Relaxed structures from a DFT study of the reaction O-H* + AlMe2Cl → O-AlMeCl* + CH4 (first ligand exchange) on α-cristobalite SiO2(101) with 4.9 single silanols per nm²

They can include metastable forms and reference structures, such as a clean host or a free molecule. Learned potentials proposed many of the starting structures, and made any amorphous part.

A slab (AlCClH18O64Si32), relaxed in r2SCAN+rVV10 with the first 40 atoms held:
117
Lattice="12.8567 0 0 -2.0524 12.6918 0 0 0 25" pbc="T T F"
H 7.08 2.814 6
H 3.353 5.987 6
H -0.375 9.16 6
H 8.755 12.333 6
H 1.73 0.184 6.474
H 10.859 3.357 6.474
H 7.132 6.53 6.474
H 3.405 9.703 6.474
O 5.86 1.102 7.332
O 2.133 4.275 7.332
O 11.262 7.448 7.332
O 7.535 10.621 7.332
Si 6.589 2.542 7.355
Si 2.862 5.715 7.355
Si -0.866 8.888 7.355
Si 8.264 12.061 7.355
Si 2.254 0.294 7.843
O 9.266 0.518 7.774
Si 11.383 3.467 7.843
O 5.539 3.691 7.774
Si 7.656 6.64 7.843
O 1.812 6.864 7.774
Si 3.929 9.813 7.843
O 10.942 10.037 7.774
O 0 2.816 7.898
O 9.129 5.989 7.898
O 5.402 9.162 7.898
O 1.675 12.335 7.898
Si 5.232 0.017 8.345
O 2.383 1.84 8.29
Si 1.505 3.19 8.345
O 11.512 5.013 8.29
Si 10.634 6.363 8.345
O 7.785 8.186 8.29
Si 6.907 9.536 8.345
O 4.058 11.358 8.29
O 7.806 2.577 8.414
O 4.078 5.75 8.414
O 0.351 8.923 8.414
O 9.48 12.096 8.414
Si 1.65 8.065 8.85
Si 9.106 1.718 8.857
O 10.406 2.674 8.865
Si 5.378 4.895 8.857
O 6.681 5.849 8.863
O 2.953 9.021 8.863
Si 10.782 11.237 8.856
O -0.777 12.198 8.861
O 5.216 0.665 9.826
O 1.506 3.843 9.816
O 10.638 7.003 9.826
O 6.958 10.194 9.812
O 1.459 7.47 10.338
O 8.917 1.143 10.362
O 5.194 4.353 10.369
O 10.617 10.652 10.353
O 5.451 8.533 11.177
Si 6.254 9.937 11.227
Si 4.519 0.463 11.268
O 0.021 2.22 11.255
Si 0.816 3.631 11.254
O 9.181 5.362 11.271
Si 9.963 6.782 11.27
O 1.657 11.759 11.265
O 5.22 11.148 11.522
O 3.566 1.709 11.628
O -0.191 4.856 11.568
O 8.947 7.998 11.592
Si 9.377 1.358 11.904
Si 5.644 4.583 11.912
Si 1.915 7.733 11.869
Si 11.067 10.892 11.896
O 3.391 7.134 12.144
O 10.846 0.773 12.187
O 7.107 3.97 12.186
O 2.039 9.305 12.18
O -0.332 10.289 12.217
O -1.689 12.469 12.218
O 9.45 2.921 12.281
O 5.769 6.154 12.285
Si 4.933 7.528 12.349
O 5.721 0.446 12.371
Si 12.402 1.155 12.392
O 1.977 3.676 12.373
Si 8.661 4.323 12.412
O 11.121 6.825 12.399
O 7.378 9.971 12.386
Si 1.225 10.688 12.424
Si 4.983 12.272 12.646
Si -0.408 5.962 12.735
Si 8.717 9.123 12.74
O 8.318 0.528 12.834
Si 3.298 2.834 12.776
O 0.863 6.959 12.826
O 9.976 10.129 12.824
O 4.574 3.828 12.856
O 5.177 8.311 13.77
O 1.624 11.293 13.841
O -0.192 1.806 13.858
O 8.917 4.99 13.873
O 4.584 11.381 14.03
O -0.757 5.236 14.149
H 4.954 10.477 14.057
H 0.723 1.779 14.176
O 2.89 2.177 14.193
H 9.827 4.95 14.199
H 6.057 8.196 14.158
O 8.349 8.416 14.159
H -0.284 4.431 14.382
H 8.793 7.595 14.392
H 3.543 1.678 14.717
Al 2.891 11.381 15.017
H 3.211 8.939 15.679
Cl 5.045 0.671 15.858
C 3.115 9.885 16.219
H 2.25 9.789 16.881
H 3.994 9.988 16.86

A slab (AlCClH18O64Si32), relaxed in r2SCAN+rVV10 with the first 40 atoms held:
117
Lattice="12.8567 0 0 -2.0524 12.6918 0 0 0 25" pbc="T T F"
H 7.08 2.814 6
H 3.353 5.987 6
H -0.375 9.16 6
H 8.755 12.333 6
H 1.73 0.184 6.474
H 10.859 3.357 6.474
H 7.132 6.53 6.474
H 3.405 9.703 6.474
O 5.86 1.102 7.332
O 2.133 4.275 7.332
O 11.262 7.448 7.332
O 7.535 10.621 7.332
Si 6.589 2.542 7.355
Si 2.862 5.715 7.355
Si -0.866 8.888 7.355
Si 8.264 12.061 7.355
Si 2.254 0.294 7.843
O 9.266 0.518 7.774
Si 11.383 3.467 7.843
O 5.539 3.691 7.774
Si 7.656 6.64 7.843
O 1.812 6.864 7.774
Si 3.929 9.813 7.843
O 10.942 10.037 7.774
O 0 2.816 7.898
O 9.129 5.989 7.898
O 5.402 9.162 7.898
O 1.675 12.335 7.898
Si 5.232 0.017 8.345
O 2.383 1.84 8.29
Si 1.505 3.19 8.345
O 11.512 5.013 8.29
Si 10.634 6.363 8.345
O 7.785 8.186 8.29
Si 6.907 9.536 8.345
O 4.058 11.358 8.29
O 7.806 2.577 8.414
O 4.078 5.75 8.414
O 0.351 8.923 8.414
O 9.48 12.096 8.414
Si 1.644 8.063 8.846
Si 9.105 1.719 8.858
O 10.408 2.673 8.866
Si 5.377 4.895 8.858
O 6.681 5.847 8.864
O 2.953 9.013 8.866
Si 10.784 11.238 8.856
O -0.776 12.199 8.86
O 5.227 0.66 9.828
O 1.526 3.841 9.815
O 10.644 7.003 9.825
O 6.973 10.157 9.83
O 1.398 7.459 10.321
O 8.913 1.158 10.368
O 5.182 4.372 10.377
O 10.629 10.661 10.355
O 0.057 2.178 11.22
Si 0.842 3.595 11.249
O 5.479 8.504 11.231
O 1.724 11.692 11.25
Si 4.549 0.417 11.273
O 9.211 5.332 11.253
Si 9.984 6.76 11.272
Si 6.307 9.896 11.265
O -0.182 4.799 11.576
O 8.962 7.962 11.615
O 5.277 11.115 11.55
O 3.572 1.636 11.655
Si 1.897 7.67 11.842
Si 9.391 1.358 11.907
Si 5.639 4.565 11.921
Si 11.093 10.885 11.896
O 3.371 7.026 12.01
O 10.866 0.768 12.154
O 7.114 3.964 12.151
O 2.053 9.232 12.195
O -0.302 10.275 12.191
O -1.661 12.459 12.246
O 9.458 2.915 12.317
Si 4.878 7.488 12.337
O 5.756 0.412 12.37
Si 12.421 1.142 12.374
O 1.999 3.623 12.373
Si 8.663 4.319 12.4
O 5.736 6.123 12.367
O 11.149 6.784 12.392
O 7.422 9.908 12.428
Si 1.262 10.634 12.41
Si -0.399 5.904 12.743
Si 5.024 12.249 12.656
O 8.348 0.519 12.845
Si 3.314 2.777 12.787
O 0.88 6.894 12.832
Si 8.782 9.079 12.785
O 10.008 10.129 12.82
O 4.595 3.765 12.857
O 4.992 8.347 13.73
O -0.197 1.839 13.826
O 1.663 11.245 13.825
O 8.87 5.026 13.853
O 4.629 11.365 14.046
H 5.02 10.469 14.065
H 0.701 1.777 14.183
O 2.912 2.142 14.215
H 9.77 5.021 14.206
O -0.74 5.165 14.151
O 8.637 8.382 14.233
H -0.389 4.277 14.288
H 8.551 7.424 14.266
H 4.715 7.94 14.556
H 3.554 1.624 14.731
Al 2.93 11.307 15
H 2.827 8.836 15.62
Cl 5.028 0.558 15.921
C 3.151 9.747 16.135
H 4.179 9.601 16.483
H 2.533 9.826 17.033
